Relaxed structures from a DFT study of atomic Br adsorbed on Mo(110) precovered with 8.0 N per nm²

They can include metastable forms and reference structures, such as a clean host or a free molecule. Learned potentials proposed many of the starting structures, and made any amorphous part.

A slab (Mo64N9), relaxed in rev-vdW-DF2 with the first 32 atoms held:
73
Lattice="10.9074 0 0 -3.6358 10.2836 0 0 0 22.5" pbc="T T F"
Mo 0 0 6
Mo 2.727 0 6
Mo 5.454 0 6
Mo 8.181 0 6
Mo -0.909 2.571 6
Mo 1.818 2.571 6
Mo 4.545 2.571 6
Mo 7.272 2.571 6
Mo -1.818 5.142 6
Mo 0.909 5.142 6
Mo 3.636 5.142 6
Mo 6.363 5.142 6
Mo -2.727 7.713 6
Mo 0 7.713 6
Mo 2.727 7.713 6
Mo 5.454 7.713 6
Mo 0.909 1.285 8.226
Mo 3.636 1.285 8.226
Mo 6.363 1.285 8.226
Mo 9.089 1.285 8.226
Mo 0 3.856 8.226
Mo 2.727 3.856 8.226
Mo 5.454 3.856 8.226
Mo 8.181 3.856 8.226
Mo -0.909 6.427 8.226
Mo 1.818 6.427 8.226
Mo 4.545 6.427 8.226
Mo 7.272 6.427 8.226
Mo -1.818 8.998 8.226
Mo 0.909 8.998 8.226
Mo 3.636 8.998 8.226
Mo 6.363 8.998 8.226
Mo 0.01 0.005 10.394
Mo 5.459 0.003 10.448
Mo 7.299 2.526 10.429
Mo 1.791 2.616 10.429
Mo 3.631 5.139 10.448
Mo 9.08 5.138 10.394
Mo -0.005 7.741 10.44
Mo 2.727 7.713 10.449
Mo 5.459 7.684 10.441
Mo 2.725 0.007 10.498
Mo 8.206 0.004 10.46
Mo 4.545 2.571 10.462
Mo 0.884 5.137 10.46
Mo 6.366 5.134 10.497
Mo -2.727 7.713 10.534
Mo -0.909 2.571 10.556
Mo 3.607 1.357 12.545
Mo 5.483 3.785 12.545
Mo 1.804 6.474 12.606
Mo 3.65 8.951 12.607
Mo 9.262 0.999 12.733
Mo 1.02 1.613 12.733
Mo 8.069 3.529 12.733
Mo -0.173 4.143 12.733
Mo 7.425 6.174 12.727
Mo -0.802 6.732 12.699
Mo 6.257 8.694 12.699
Mo -1.971 9.252 12.728
Mo 6.378 1.179 12.846
Mo 2.712 3.962 12.846
Mo 4.537 6.336 12.825
Mo 0.917 9.089 12.825
N 9.07 5.146 13.381
N -3.616 10.28 13.382
N 2.73 7.71 13.741
N 4.88 0.505 13.828
N 7.911 1.918 13.816
N 1.178 3.225 13.816
N 4.209 4.637 13.828
N 6.074 7.103 13.797
N -0.62 8.323 13.797

A slab (Mo64N9), relaxed in rev-vdW-DF2 with the first 32 atoms held:
73
Lattice="10.9074 0 0 -3.6358 10.2836 0 0 0 22.5" pbc="T T F"
Mo 0 0 6
Mo 2.727 0 6
Mo 5.454 0 6
Mo 8.181 0 6
Mo -0.909 2.571 6
Mo 1.818 2.571 6
Mo 4.545 2.571 6
Mo 7.272 2.571 6
Mo -1.818 5.142 6
Mo 0.909 5.142 6
Mo 3.636 5.142 6
Mo 6.363 5.142 6
Mo -2.727 7.713 6
Mo 0 7.713 6
Mo 2.727 7.713 6
Mo 5.454 7.713 6
Mo 0.909 1.285 8.226
Mo 3.636 1.285 8.226
Mo 6.363 1.285 8.226
Mo 9.089 1.285 8.226
Mo 0 3.856 8.226
Mo 2.727 3.856 8.226
Mo 5.454 3.856 8.226
Mo 8.181 3.856 8.226
Mo -0.909 6.427 8.226
Mo 1.818 6.427 8.226
Mo 4.545 6.427 8.226
Mo 7.272 6.427 8.226
Mo -1.818 8.998 8.226
Mo 0.909 8.998 8.226
Mo 3.636 8.998 8.226
Mo 6.363 8.998 8.226
Mo 7.277 2.543 10.441
Mo 1.813 2.6 10.441
Mo 4.545 2.571 10.448
Mo -1.809 5.146 10.394
Mo 3.641 5.145 10.448
Mo 5.481 7.668 10.428
Mo -0.028 7.758 10.429
Mo 1.813 10.28 10.448
Mo 7.262 10.28 10.394
Mo -0.909 2.571 10.533
Mo 6.388 5.146 10.461
Mo 0.906 5.151 10.497
Mo 2.727 7.713 10.462
Mo -0.934 10.28 10.459
Mo 4.547 10.277 10.497
Mo -2.727 7.713 10.556
Mo 1.789 6.5 12.546
Mo 3.666 8.927 12.545
Mo 3.623 1.332 12.607
Mo 5.468 3.807 12.608
Mo 9.243 1.03 12.727
Mo 1.016 1.589 12.698
Mo 8.074 3.55 12.7
Mo -0.152 4.11 12.727
Mo 7.444 6.139 12.733
Mo -0.798 6.755 12.732
Mo 6.252 8.669 12.732
Mo -1.99 9.284 12.731
Mo 6.356 1.192 12.824
Mo 2.736 3.947 12.824
Mo 4.56 6.321 12.845
Mo 0.895 9.103 12.848
N 10.889 0.003 13.379
N -1.799 5.137 13.38
N 4.54 2.573 13.743
N 7.893 1.959 13.798
N 1.198 3.18 13.796
N 3.062 5.646 13.827
N 6.093 7.058 13.817
N -0.64 8.367 13.816
N 2.393 9.777 13.829

A slab (Mo64N9), relaxed in rev-vdW-DF2 with the first 32 atoms held:
73
Lattice="10.9074 0 0 -3.6358 10.2836 0 0 0 22.5" pbc="T T F"
Mo 0 0 6
Mo 2.727 0 6
Mo 5.454 0 6
Mo 8.181 0 6
Mo -0.909 2.571 6
Mo 1.818 2.571 6
Mo 4.545 2.571 6
Mo 7.272 2.571 6
Mo -1.818 5.142 6
Mo 0.909 5.142 6
Mo 3.636 5.142 6
Mo 6.363 5.142 6
Mo -2.727 7.713 6
Mo 0 7.713 6
Mo 2.727 7.713 6
Mo 5.454 7.713 6
Mo 0.909 1.285 8.226
Mo 3.636 1.285 8.226
Mo 6.363 1.285 8.226
Mo 9.089 1.285 8.226
Mo 0 3.856 8.226
Mo 2.727 3.856 8.226
Mo 5.454 3.856 8.226
Mo 8.181 3.856 8.226
Mo -0.909 6.427 8.226
Mo 1.818 6.427 8.226
Mo 4.545 6.427 8.226
Mo 7.272 6.427 8.226
Mo -1.818 8.998 8.226
Mo 0.909 8.998 8.226
Mo 3.636 8.998 8.226
Mo 6.363 8.998 8.226
Mo 0.009 0.006 10.391
Mo 3.637 5.136 10.425
Mo 9.083 5.142 10.391
Mo -0.012 7.736 10.434
Mo 2.714 7.708 10.447
Mo 5.454 7.672 10.446
Mo 2.73 0.008 10.506
Mo 5.451 -0.001 10.458
Mo 8.208 0.003 10.462
Mo 7.283 2.535 10.45
Mo -0.898 2.573 10.543
Mo 1.82 2.606 10.451
Mo 4.562 2.566 10.48
Mo 6.391 5.122 10.464
Mo 0.872 5.158 10.453
Mo 8.171 7.714 10.543
Mo 5.397 3.828 12.645
Mo 1.856 6.466 12.628
Mo 3.653 8.922 12.613
Mo 9.293 0.997 12.745
Mo 3.679 1.378 12.705
Mo 1.018 1.581 12.713
Mo 8.059 3.53 12.712
Mo 2.643 3.966 12.7
Mo -0.195 4.103 12.725
Mo 7.441 6.152 12.735
Mo 4.586 6.327 12.693
Mo -0.802 6.715 12.697
Mo 6.278 8.691 12.705
Mo -1.964 9.239 12.721
Mo 6.447 1.104 12.844
Mo 0.894 9.103 12.814
N 9.074 5.13 13.397
N -3.605 10.26 13.421
N 3.02 7.508 13.743
N 7.927 1.928 13.807
N 4.081 3.026 13.763
N 1.18 3.208 13.777
N 6.043 7.071 13.77
N -0.608 8.303 13.792
N 5.014 0.367 13.883

A slab (BrMo64N9), relaxed in rev-vdW-DF2 with the first 32 atoms held:
74
Lattice="10.9074 0 0 -3.6358 10.2836 0 0 0 22.5" pbc="T T F"
Mo 0 0 6
Mo 2.727 0 6
Mo 5.454 0 6
Mo 8.181 0 6
Mo -0.909 2.571 6
Mo 1.818 2.571 6
Mo 4.545 2.571 6
Mo 7.272 2.571 6
Mo -1.818 5.142 6
Mo 0.909 5.142 6
Mo 3.636 5.142 6
Mo 6.363 5.142 6
Mo -2.727 7.713 6
Mo 0 7.713 6
Mo 2.727 7.713 6
Mo 5.454 7.713 6
Mo 0.909 1.285 8.226
Mo 3.636 1.285 8.226
Mo 6.363 1.285 8.226
Mo 9.089 1.285 8.226
Mo 0 3.856 8.226
Mo 2.727 3.856 8.226
Mo 5.454 3.856 8.226
Mo 8.181 3.856 8.226
Mo -0.909 6.427 8.226
Mo 1.818 6.427 8.226
Mo 4.545 6.427 8.226
Mo 7.272 6.427 8.226
Mo -1.818 8.998 8.226
Mo 0.909 8.998 8.226
Mo 3.636 8.998 8.226
Mo 6.363 8.998 8.226
Mo 4.547 2.547 10.427
Mo 1.822 2.583 10.423
Mo 0.917 5.138 10.437
Mo 3.663 5.167 10.44
Mo 6.348 5.165 10.389
Mo 2.728 7.677 10.407
Mo 8.167 7.746 10.448
Mo 4.534 10.28 10.403
Mo 2.705 0.015 10.468
Mo 10.883 0.003 10.453
Mo -0.898 2.587 10.464
Mo 7.275 2.567 10.547
Mo -1.817 5.153 10.516
Mo 0.014 7.709 10.489
Mo 5.443 7.706 10.492
Mo 1.805 10.276 10.511
Mo 2.756 3.817 12.573
Mo 0.944 8.942 12.569
Mo 0.886 1.279 12.739
Mo 9.132 1.575 12.734
Mo 5.325 3.524 12.675
Mo 8.012 4.097 12.684
Mo 4.721 6.168 12.737
Mo -0.845 6.474 12.699
Mo 7.375 6.752 12.711
Mo 3.557 8.694 12.693
Mo 6.234 9.179 12.667
Mo 6.522 1.013 12.776
Mo 3.578 1.198 12.768
Mo 0.023 3.902 12.801
Mo 1.888 6.326 12.815
Mo -1.786 9.067 12.759
N 6.347 5.122 13.326
N 4.525 10.259 13.447
N 1.836 2.647 13.745
N 5.178 1.955 13.792
N 9.353 3.184 13.772
N 0.468 5.545 13.847
N 3.376 7.119 13.807
N -2.149 7.397 13.846
N -3.325 10.027 13.776
Br -0.132 9.731 14.816

A slab (BrMo64N9), relaxed in rev-vdW-DF2 with the first 32 atoms held:
74
Lattice="10.9074 0 0 -3.6358 10.2836 0 0 0 22.5" pbc="T T F"
Mo 0 0 6
Mo 2.727 0 6
Mo 5.454 0 6
Mo 8.181 0 6
Mo -0.909 2.571 6
Mo 1.818 2.571 6
Mo 4.545 2.571 6
Mo 7.272 2.571 6
Mo -1.818 5.142 6
Mo 0.909 5.142 6
Mo 3.636 5.142 6
Mo 6.363 5.142 6
Mo -2.727 7.713 6
Mo 0 7.713 6
Mo 2.727 7.713 6
Mo 5.454 7.713 6
Mo 0.909 1.285 8.226
Mo 3.636 1.285 8.226
Mo 6.363 1.285 8.226
Mo 9.089 1.285 8.226
Mo 0 3.856 8.226
Mo 2.727 3.856 8.226
Mo 5.454 3.856 8.226
Mo 8.181 3.856 8.226
Mo -0.909 6.427 8.226
Mo 1.818 6.427 8.226
Mo 4.545 6.427 8.226
Mo 7.272 6.427 8.226
Mo -1.818 8.998 8.226
Mo 0.909 8.998 8.226
Mo 3.636 8.998 8.226
Mo 6.363 8.998 8.226
Mo 8.173 0.038 10.426
Mo -0.911 2.586 10.444
Mo 1.817 2.577 10.42
Mo 0.919 5.105 10.415
Mo 2.708 7.714 10.371
Mo 5.424 7.717 10.441
Mo 7.271 10.276 10.441
Mo 4.578 2.551 10.505
Mo 7.305 2.574 10.502
Mo 9.077 5.137 10.476
Mo 3.618 5.161 10.516
Mo 6.335 5.161 10.485
Mo -0.001 7.699 10.499
Mo 8.177 7.704 10.46
Mo -0.903 10.262 10.453
Mo 1.82 10.267 10.508
Mo 0.937 1.23 12.602
Mo 2.787 3.627 12.618
Mo -0.886 6.356 12.557
Mo 6.346 9.039 12.586
Mo 3.473 0.925 12.695
Mo 6.331 1.595 12.746
Mo 8.123 3.881 12.665
Mo 1.712 6.131 12.72
Mo 4.348 6.751 12.691
Mo 1.059 8.744 12.725
Mo 3.701 9.328 12.682
Mo 9.145 1.342 12.816
N 4.522 2.583 12.766
Mo 0.003 3.764 12.793
Mo 5.512 4.298 12.804
Mo 7.263 6.558 12.842
Mo -1.843 8.886 12.851
N 2.704 7.738 13.416
N 10.89 -0.001 13.726
N 7.658 0.538 13.822
N 9.524 2.992 13.834
N 1.506 4.536 13.809
N 5.692 5.976 13.835
N -0.281 9.644 13.824
N -2.141 7.194 13.855
Br 6.633 3.235 14.932

A slab (BrMo64N9), relaxed in rev-vdW-DF2 with the first 32 atoms held:
74
Lattice="10.9074 0 0 -3.6358 10.2836 0 0 0 22.5" pbc="T T F"
Mo 0 0 6
Mo 2.727 0 6
Mo 5.454 0 6
Mo 8.181 0 6
Mo -0.909 2.571 6
Mo 1.818 2.571 6
Mo 4.545 2.571 6
Mo 7.272 2.571 6
Mo -1.818 5.142 6
Mo 0.909 5.142 6
Mo 3.636 5.142 6
Mo 6.363 5.142 6
Mo -2.727 7.713 6
Mo 0 7.713 6
Mo 2.727 7.713 6
Mo 5.454 7.713 6
Mo 0.909 1.285 8.226
Mo 3.636 1.285 8.226
Mo 6.363 1.285 8.226
Mo 9.089 1.285 8.226
Mo 0 3.856 8.226
Mo 2.727 3.856 8.226
Mo 5.454 3.856 8.226
Mo 8.181 3.856 8.226
Mo -0.909 6.427 8.226
Mo 1.818 6.427 8.226
Mo 4.545 6.427 8.226
Mo 7.272 6.427 8.226
Mo -1.818 8.998 8.226
Mo 0.909 8.998 8.226
Mo 3.636 8.998 8.226
Mo 6.363 8.998 8.226
Mo 10.869 0.052 10.432
Mo 0.92 5.148 10.428
Mo 3.628 5.104 10.447
Mo 0 7.715 10.437
Mo 5.448 7.708 10.382
Mo 1.849 10.234 10.444
Mo -0.911 10.281 10.448
Mo -0.899 2.566 10.478
Mo 1.814 2.588 10.462
Mo 4.519 2.564 10.453
Mo 7.285 2.553 10.493
Mo -1.808 5.148 10.468
Mo 6.347 5.155 10.489
Mo 2.756 7.706 10.475
Mo 8.168 7.716 10.491
Mo 4.551 10.254 10.516
Mo 3.693 1.202 12.534
Mo 1.789 6.368 12.523
Mo -1.859 9.082 12.511
Mo 5.51 3.654 12.614
Mo 0.053 3.926 12.643
Mo 6.22 0.884 12.724
Mo 4.435 6.147 12.707
Mo 7.058 6.724 12.713
Mo 3.827 8.733 12.725
Mo 6.444 9.345 12.743
Mo 9.032 1.595 12.765
N 7.186 2.574 12.764
Mo 8.275 4.258 12.762
Mo -0.907 6.547 12.761
Mo 0.982 1.342 12.863
Mo 2.752 3.739 12.915
Mo 0.905 8.85 12.88
N 5.451 7.735 13.448
N 9.569 3.175 13.82
N 4.305 4.595 13.841
N 8.429 5.882 13.798
N -0.623 8.229 13.827
N 2.452 9.575 13.835
N 10.416 0.58 13.856
N 2.47 2.009 13.874
Br 1.274 5.069 14.773

A slab (BrMo64N9), relaxed in rev-vdW-DF2 with the first 32 atoms held:
74
Lattice="10.9074 0 0 -3.6358 10.2836 0 0 0 22.5" pbc="T T F"
Mo 0 0 6
Mo 2.727 0 6
Mo 5.454 0 6
Mo 8.181 0 6
Mo -0.909 2.571 6
Mo 1.818 2.571 6
Mo 4.545 2.571 6
Mo 7.272 2.571 6
Mo -1.818 5.142 6
Mo 0.909 5.142 6
Mo 3.636 5.142 6
Mo 6.363 5.142 6
Mo -2.727 7.713 6
Mo 0 7.713 6
Mo 2.727 7.713 6
Mo 5.454 7.713 6
Mo 0.909 1.285 8.226
Mo 3.636 1.285 8.226
Mo 6.363 1.285 8.226
Mo 9.089 1.285 8.226
Mo 0 3.856 8.226
Mo 2.727 3.856 8.226
Mo 5.454 3.856 8.226
Mo 8.181 3.856 8.226
Mo -0.909 6.427 8.226
Mo 1.818 6.427 8.226
Mo 4.545 6.427 8.226
Mo 7.272 6.427 8.226
Mo -1.818 8.998 8.226
Mo 0.909 8.998 8.226
Mo 3.636 8.998 8.226
Mo 6.363 8.998 8.226
Mo 8.15 0.035 10.442
Mo 4.542 2.569 10.37
Mo 9.085 5.127 10.441
Mo 6.368 5.171 10.438
Mo -0.883 10.229 10.41
Mo -0.001 0.001 10.453
Mo 5.445 0.02 10.521
Mo 1.824 2.562 10.483
Mo 7.243 2.565 10.456
Mo 9.993 2.565 10.455
Mo 0.919 5.14 10.484
Mo 3.648 5.133 10.507
Mo -2.715 7.697 10.453
Mo -0.007 7.715 10.463
Mo 2.713 7.73 10.509
Mo 5.476 7.72 10.457
Mo 0.943 1.22 12.522
Mo 6.312 9.096 12.546
Mo 8.172 3.913 12.599
Mo 4.491 6.657 12.636
Mo 3.567 0.974 12.693
Mo 6.194 1.584 12.722
Mo 2.919 3.583 12.701
Mo 5.565 4.16 12.699
Mo -0.88 6.384 12.68
Mo 0.945 8.698 12.728
Mo 3.779 9.396 12.732
Mo -0.01 3.735 12.812
Mo 1.71 6.031 12.774
N 2.762 7.718 12.771
Mo -1.854 8.937 12.801
Mo 9.093 1.411 12.883
Mo 7.293 6.537 12.857
N 4.546 2.576 13.42
N 7.53 0.704 13.843
N -0.305 2.045 13.849
N 1.571 4.37 13.812
N 8.876 5.227 13.762
N 5.759 5.729 13.82
N 7.58 8.23 13.824
N -0.394 9.752 13.811
Br 0.556 7.069 14.937

A slab (BrMo64N9), relaxed in rev-vdW-DF2 with the first 32 atoms held:
74
Lattice="10.9074 0 0 -3.6358 10.2836 0 0 0 22.5" pbc="T T F"
Mo 0 0 6
Mo 2.727 0 6
Mo 5.454 0 6
Mo 8.181 0 6
Mo -0.909 2.571 6
Mo 1.818 2.571 6
Mo 4.545 2.571 6
Mo 7.272 2.571 6
Mo -1.818 5.142 6
Mo 0.909 5.142 6
Mo 3.636 5.142 6
Mo 6.363 5.142 6
Mo -2.727 7.713 6
Mo 0 7.713 6
Mo 2.727 7.713 6
Mo 5.454 7.713 6
Mo 0.909 1.285 8.226
Mo 3.636 1.285 8.226
Mo 6.363 1.285 8.226
Mo 9.089 1.285 8.226
Mo 0 3.856 8.226
Mo 2.727 3.856 8.226
Mo 5.454 3.856 8.226
Mo 8.181 3.856 8.226
Mo -0.909 6.427 8.226
Mo 1.818 6.427 8.226
Mo 4.545 6.427 8.226
Mo 7.272 6.427 8.226
Mo -1.818 8.998 8.226
Mo 0.909 8.998 8.226
Mo 3.636 8.998 8.226
Mo 6.363 8.998 8.226
Mo 8.17 0.022 10.441
Mo 10.899 0 10.434
Mo 1.851 2.569 10.441
Mo 4.563 2.571 10.373
Mo 6.373 5.168 10.446
Mo -2.72 7.693 10.426
Mo 5.438 7.727 10.417
Mo -0.907 10.232 10.441
Mo 5.449 0.023 10.519
Mo 7.279 2.582 10.508
Mo 9.995 2.572 10.47
Mo -1.804 5.132 10.484
Mo 0.915 5.126 10.496
Mo 3.655 5.133 10.514
Mo -0.001 7.696 10.466
Mo 2.69 7.733 10.491
Mo 0.927 1.23 12.585
Mo 4.442 6.628 12.619
Mo 6.388 9.051 12.614
Mo 3.575 0.971 12.69
Mo 6.215 1.534 12.724
Mo 2.95 3.555 12.703
Mo 8.224 3.956 12.71
Mo 5.57 4.141 12.711
Mo -0.969 6.419 12.726
Mo 7.201 6.544 12.693
Mo 0.951 8.71 12.748
Mo -1.83 8.925 12.676
Mo 3.797 9.35 12.684
Mo 9.103 1.403 12.848
Mo 1.705 6.021 12.773
N 2.739 7.706 12.818
Mo 0.084 3.648 12.858
N 4.577 2.545 13.435
N -3.435 10.169 13.734
N 7.564 0.621 13.815
N 1.613 4.363 13.83
N 8.574 5.573 13.787
N 5.746 5.755 13.784
N -0.433 9.733 13.789
N 9.547 2.963 13.91
Br 0.528 7.056 14.93

A slab (Mo64N9), relaxed in rev-vdW-DF2 with the first 32 atoms held:
73
Lattice="10.9074 0 0 -3.6358 10.2836 0 0 0 22.5" pbc="T T F"
Mo 0 0 6
Mo 2.727 0 6
Mo 5.454 0 6
Mo 8.181 0 6
Mo -0.909 2.571 6
Mo 1.818 2.571 6
Mo 4.545 2.571 6
Mo 7.272 2.571 6
Mo -1.818 5.142 6
Mo 0.909 5.142 6
Mo 3.636 5.142 6
Mo 6.363 5.142 6
Mo -2.727 7.713 6
Mo 0 7.713 6
Mo 2.727 7.713 6
Mo 5.454 7.713 6
Mo 0.909 1.285 8.226
Mo 3.636 1.285 8.226
Mo 6.363 1.285 8.226
Mo 9.089 1.285 8.226
Mo 0 3.856 8.226
Mo 2.727 3.856 8.226
Mo 5.454 3.856 8.226
Mo 8.181 3.856 8.226
Mo -0.909 6.427 8.226
Mo 1.818 6.427 8.226
Mo 4.545 6.427 8.226
Mo 7.272 6.427 8.226
Mo -1.818 8.998 8.226
Mo 0.909 8.998 8.226
Mo 3.636 8.998 8.226
Mo 6.363 8.998 8.226
Mo 0 0 10.449
Mo 8.175 0.029 10.441
Mo -0.903 2.575 10.447
Mo 4.554 2.575 10.394
Mo 0.937 5.097 10.429
Mo 6.335 5.187 10.43
Mo 2.718 7.708 10.394
Mo 8.175 7.71 10.448
Mo -0.904 10.255 10.441
Mo 5.454 0 10.534
Mo 1.843 2.575 10.461
Mo 7.269 2.579 10.497
Mo -1.818 5.142 10.462
Mo 0.003 7.705 10.497
Mo 5.429 7.709 10.461
Mo 3.636 5.142 10.556
Mo 8.152 3.928 12.544
Mo -0.88 6.356 12.545
Mo 0.921 1.239 12.608
Mo 6.349 9.047 12.608
Mo 3.529 0.981 12.699
Mo 6.21 1.538 12.726
Mo 2.9 3.571 12.733
Mo 5.565 4.184 12.733
Mo 1.707 6.101 12.733
Mo 4.372 6.714 12.734
Mo 1.062 8.746 12.727
Mo 3.742 9.303 12.7
Mo 9.096 1.378 12.824
Mo 0.015 3.752 12.847
Mo 7.257 6.534 12.846
Mo -1.825 8.907 12.823
N 4.564 2.567 13.381
N 2.708 7.717 13.383
N 10.903 0.004 13.742
N 7.56 0.611 13.798
N 9.426 3.075 13.829
N 1.548 4.489 13.816
N 5.723 5.796 13.816
N -2.154 7.208 13.828
N -0.288 9.673 13.797
